Relaxed structures from a DFT study of MeCp adsorbed on Si-terminated ZrSi2(021) (axes c < a < b)

They can include metastable forms and reference structures, such as a clean host or a free molecule. Learned potentials proposed many of the starting structures, and made any amorphous part.

A slab (C6H7Si36Zr18), relaxed in rev-vdW-DF2 with the first 30 atoms held:
67
Lattice="9.9472 0 0 -3.7619 9.2084 0 0 0 27.5" pbc="T T F"
Si 2.498 0.55 6
Si 4.559 3.619 6
Si 6.621 6.689 6
Si 7.399 1.712 6.352
Si -0.487 4.781 6.352
Si 1.575 7.851 6.352
Zr 9.669 0.187 7.045
Zr 1.783 3.256 7.045
Zr 3.845 6.326 7.045
Zr 4.782 1.242 7.301
Zr 6.844 4.311 7.301
Zr -1.041 7.381 7.301
Si -0.833 2.787 7.993
Si 1.229 5.856 7.993
Si 3.291 8.926 7.993
Si 2.007 0.879 8.345
Si 4.068 3.949 8.345
Si 6.13 7.018 8.345
Si 5.917 2.707 9.291
Si -1.969 5.777 9.291
Si 0.093 8.846 9.291
Si 8.756 0.8 9.642
Si 0.871 3.869 9.642
Si 2.932 6.939 9.642
Zr 3.141 2.345 10.335
Zr 5.202 5.414 10.335
Zr -2.683 8.484 10.335
Zr 6.14 0.33 10.591
Zr 8.202 3.4 10.591
Zr 0.316 6.469 10.591
Si 0.514 1.891 11.272
Si 2.569 4.949 11.271
Si 4.63 8.029 11.315
Si 5.404 3.035 11.648
Si -2.458 6.107 11.632
Si -0.407 9.197 11.651
Si 7.247 1.797 12.571
Si -0.646 4.888 12.587
Si 1.433 7.965 12.588
Si 2.278 2.935 12.989
Si 4.308 5.987 13.024
Si -3.545 9.095 13.072
Zr 4.572 1.387 13.641
Zr 6.636 4.426 13.587
Zr -1.219 7.522 13.588
Zr -0.379 2.501 13.85
Zr 1.666 5.548 13.854
Zr 3.728 8.629 13.943
Si 6.079 7.049 14.396
Si 1.863 1.046 14.538
Si 3.876 4.044 14.54
Si 7.029 1.995 14.891
Si -0.88 5.044 14.922
Si 1.155 8.091 14.915
H 3.567 6.702 16.266
C 5.798 7.127 16.357
C 4.35 7.445 16.405
H 6.115 6.143 16.73
C 6.45 8.315 16.93
C 4.204 8.732 16.894
H -0.731 2.206 17.042
H 7.014 0.011 17.106
H -2.421 8.415 17.072
C 9.271 0.063 17.223
C -0.436 1.428 17.772
H 0.624 1.585 18.014
H 8.91 1.606 18.678

A slab (C6H7Si36Zr18), relaxed in rev-vdW-DF2 with the first 30 atoms held:
67
Lattice="9.9472 0 0 -3.7619 9.2084 0 0 0 27.5" pbc="T T F"
Si 2.498 0.55 6
Si 4.559 3.619 6
Si 6.621 6.689 6
Si 7.399 1.712 6.352
Si -0.487 4.781 6.352
Si 1.575 7.851 6.352
Zr 9.669 0.187 7.045
Zr 1.783 3.256 7.045
Zr 3.845 6.326 7.045
Zr 4.782 1.242 7.301
Zr 6.844 4.311 7.301
Zr -1.041 7.381 7.301
Si -0.833 2.787 7.993
Si 1.229 5.856 7.993
Si 3.291 8.926 7.993
Si 2.007 0.879 8.345
Si 4.068 3.949 8.345
Si 6.13 7.018 8.345
Si 5.917 2.707 9.291
Si -1.969 5.777 9.291
Si 0.093 8.846 9.291
Si 8.756 0.8 9.642
Si 0.871 3.869 9.642
Si 2.932 6.939 9.642
Zr 3.141 2.345 10.335
Zr 5.202 5.414 10.335
Zr -2.683 8.484 10.335
Zr 6.14 0.33 10.591
Zr 8.202 3.4 10.591
Zr 0.316 6.469 10.591
Si 0.515 1.888 11.276
Si 2.569 4.963 11.28
Si 4.634 8.03 11.279
Si 5.399 3.049 11.645
Si -2.461 6.112 11.643
Si -0.399 9.177 11.648
Si 7.23 1.817 12.563
Si -0.653 4.899 12.584
Si 1.421 7.967 12.601
Si 2.277 3.001 13.023
Si 4.245 5.963 12.969
Si -3.583 9.103 12.972
Zr 4.565 1.407 13.629
Zr 6.603 4.451 13.605
Zr -1.247 7.517 13.659
Zr -0.413 2.502 13.795
Zr 3.74 8.643 13.834
Zr 1.65 5.575 13.882
Si 1.859 0.972 14.409
Si 6.05 7.094 14.392
Si 3.885 4.089 14.571
Si 7.022 1.975 14.886
Si -0.896 4.984 14.914
Si 1.216 8.143 14.945
C -2.488 7.954 15.979
H -1.672 7.262 16.233
C 1.422 0.209 16.256
C 6.059 7.569 16.328
H 0.083 2.755 16.591
H 2.345 0.474 16.801
H 5.884 6.616 16.845
C 0.143 0.619 16.887
C 5.449 8.79 16.886
H 4.432 8.829 17.28
C -0.088 1.999 17.387
H 8.839 2.139 17.769
H 0.632 2.255 18.184

A slab (C6H7Si36Zr18), relaxed in rev-vdW-DF2 with the first 30 atoms held:
67
Lattice="9.9472 0 0 -3.7619 9.2084 0 0 0 27.5" pbc="T T F"
Si 2.498 0.55 6
Si 4.559 3.619 6
Si 6.621 6.689 6
Si 7.399 1.712 6.352
Si -0.487 4.781 6.352
Si 1.575 7.851 6.352
Zr 9.669 0.187 7.045
Zr 1.783 3.256 7.045
Zr 3.845 6.326 7.045
Zr 4.782 1.242 7.301
Zr 6.844 4.311 7.301
Zr -1.041 7.381 7.301
Si -0.833 2.787 7.993
Si 1.229 5.856 7.993
Si 3.291 8.926 7.993
Si 2.007 0.879 8.345
Si 4.068 3.949 8.345
Si 6.13 7.018 8.345
Si 5.917 2.707 9.291
Si -1.969 5.777 9.291
Si 0.093 8.846 9.291
Si 8.756 0.8 9.642
Si 0.871 3.869 9.642
Si 2.932 6.939 9.642
Zr 3.141 2.345 10.335
Zr 5.202 5.414 10.335
Zr -2.683 8.484 10.335
Zr 6.14 0.33 10.591
Zr 8.202 3.4 10.591
Zr 0.316 6.469 10.591
Si 0.505 1.885 11.317
Si 2.574 4.956 11.27
Si 4.63 8.02 11.272
Si 5.419 3.056 11.647
Si -0.399 9.175 11.634
Si -2.483 6.108 11.651
Si 7.261 1.82 12.575
Si -0.646 4.869 12.585
Si 1.418 7.959 12.585
Si 2.274 2.949 13.029
Si 4.328 5.99 12.983
Si -3.572 9.051 13.079
Zr 4.6 1.388 13.589
Zr 6.63 4.45 13.637
Zr -1.241 7.492 13.592
Zr -0.387 2.493 13.937
Zr 1.678 5.568 13.85
Zr 3.732 8.614 13.855
Si 1.962 0.913 14.426
Si 3.909 4.095 14.536
Si 5.914 7.079 14.532
Si 6.999 1.947 14.897
Si -0.871 5.075 14.908
Si 1.193 8.112 14.919
H 1.294 3.413 16.201
C 1.825 1.211 16.394
C 0.935 2.4 16.371
H -1.613 7.56 16.617
H 2.862 1.352 16.73
C -0.298 2.024 16.881
C 1.034 0.153 17.051
H 8.811 2.694 17.057
C -0.232 0.639 17.273
C -2.181 8.033 17.439
H 8.887 0.068 17.695
H -2.975 7.337 17.741
H -1.47 8.139 18.276

A slab (C6H7Si36Zr18), relaxed in rev-vdW-DF2 with the first 30 atoms held:
67
Lattice="9.9472 0 0 -3.7619 9.2084 0 0 0 27.5" pbc="T T F"
Si 2.498 0.55 6
Si 4.559 3.619 6
Si 6.621 6.689 6
Si 7.399 1.712 6.352
Si -0.487 4.781 6.352
Si 1.575 7.851 6.352
Zr 9.669 0.187 7.045
Zr 1.783 3.256 7.045
Zr 3.845 6.326 7.045
Zr 4.782 1.242 7.301
Zr 6.844 4.311 7.301
Zr -1.041 7.381 7.301
Si -0.833 2.787 7.993
Si 1.229 5.856 7.993
Si 3.291 8.926 7.993
Si 2.007 0.879 8.345
Si 4.068 3.949 8.345
Si 6.13 7.018 8.345
Si 5.917 2.707 9.291
Si -1.969 5.777 9.291
Si 0.093 8.846 9.291
Si 8.756 0.8 9.642
Si 0.871 3.869 9.642
Si 2.932 6.939 9.642
Zr 3.141 2.345 10.335
Zr 5.202 5.414 10.335
Zr -2.683 8.484 10.335
Zr 6.14 0.33 10.591
Zr 8.202 3.4 10.591
Zr 0.316 6.469 10.591
Si 0.505 1.891 11.306
Si 2.575 4.96 11.27
Si 4.628 8.016 11.269
Si -2.483 6.105 11.649
Si -0.395 9.176 11.632
Si 5.414 3.056 11.656
Si 7.252 1.824 12.588
Si -0.64 4.87 12.568
Si 1.418 7.957 12.59
Si 4.341 6.01 12.989
Si -3.584 9.046 13.021
Si 2.282 2.962 13.059
Zr 4.595 1.38 13.604
Zr 6.634 4.455 13.646
Zr -1.244 7.494 13.584
Zr -0.387 2.495 13.917
Zr 1.684 5.562 13.855
Zr 3.733 8.619 13.862
Si 1.925 0.913 14.363
Si 3.924 4.127 14.543
Si 5.942 7.114 14.546
Si 6.993 1.948 14.916
Si -0.85 5.057 14.89
Si 1.184 8.103 14.926
C 1.542 1.001 16.308
H 9.271 1.474 16.521
C 0.351 1.834 16.61
H -2.316 9.139 16.554
H 3.698 1.39 16.903
C 2.662 1.726 16.928
C 0.756 2.944 17.33
C 2.19 2.888 17.48
H -1.167 3.845 17.709
H 0.195 4.998 17.662
H 2.791 3.655 17.967
C -0.107 3.982 17.964
H -0.005 3.933 19.061

A slab (C6H7Si36Zr18), relaxed in rev-vdW-DF2 with the first 30 atoms held:
67
Lattice="9.9472 0 0 -3.7619 9.2084 0 0 0 27.5" pbc="T T F"
Si 2.498 0.55 6
Si 4.559 3.619 6
Si 6.621 6.689 6
Si 7.399 1.712 6.352
Si -0.487 4.781 6.352
Si 1.575 7.851 6.352
Zr 9.669 0.187 7.045
Zr 1.783 3.256 7.045
Zr 3.845 6.326 7.045
Zr 4.782 1.242 7.301
Zr 6.844 4.311 7.301
Zr -1.041 7.381 7.301
Si -0.833 2.787 7.993
Si 1.229 5.856 7.993
Si 3.291 8.926 7.993
Si 2.007 0.879 8.345
Si 4.068 3.949 8.345
Si 6.13 7.018 8.345
Si 5.917 2.707 9.291
Si -1.969 5.777 9.291
Si 0.093 8.846 9.291
Si 8.756 0.8 9.642
Si 0.871 3.869 9.642
Si 2.932 6.939 9.642
Zr 3.141 2.345 10.335
Zr 5.202 5.414 10.335
Zr -2.683 8.484 10.335
Zr 6.14 0.33 10.591
Zr 8.202 3.4 10.591
Zr 0.316 6.469 10.591
Si 0.513 1.889 11.269
Si 2.565 4.946 11.269
Si 4.629 8.03 11.303
Si 5.401 3.035 11.649
Si -2.456 6.109 11.634
Si -0.411 9.193 11.659
Si 7.244 1.802 12.569
Si -0.643 4.889 12.588
Si 1.428 7.963 12.589
Si 2.279 2.941 12.988
Si 4.297 5.976 13.013
Si -3.539 9.1 13.058
Zr 4.57 1.385 13.647
Zr 6.64 4.426 13.583
Zr -1.229 7.517 13.615
Zr -0.379 2.491 13.851
Zr 1.673 5.55 13.864
Zr 3.742 8.64 13.911
Si 6.036 7.046 14.359
Si 1.86 1.062 14.547
Si 3.882 4.044 14.541
Si 7.028 1.993 14.889
Si -0.875 5.025 14.923
Si 1.18 8.087 14.919
C 5.615 7.154 16.301
H 5.353 6.105 16.52
H 3.496 7.968 16.544
C 4.571 8.161 16.616
H -2.137 7.199 16.876
C -3.107 7.695 16.909
C 5.153 9.199 17.323
H 8.635 2.116 17.513
C -3.386 8.92 17.458
H 7.155 1.155 17.769
H 1.094 0.376 17.938
C 8.242 1.173 17.93
H 8.432 1.201 19.016
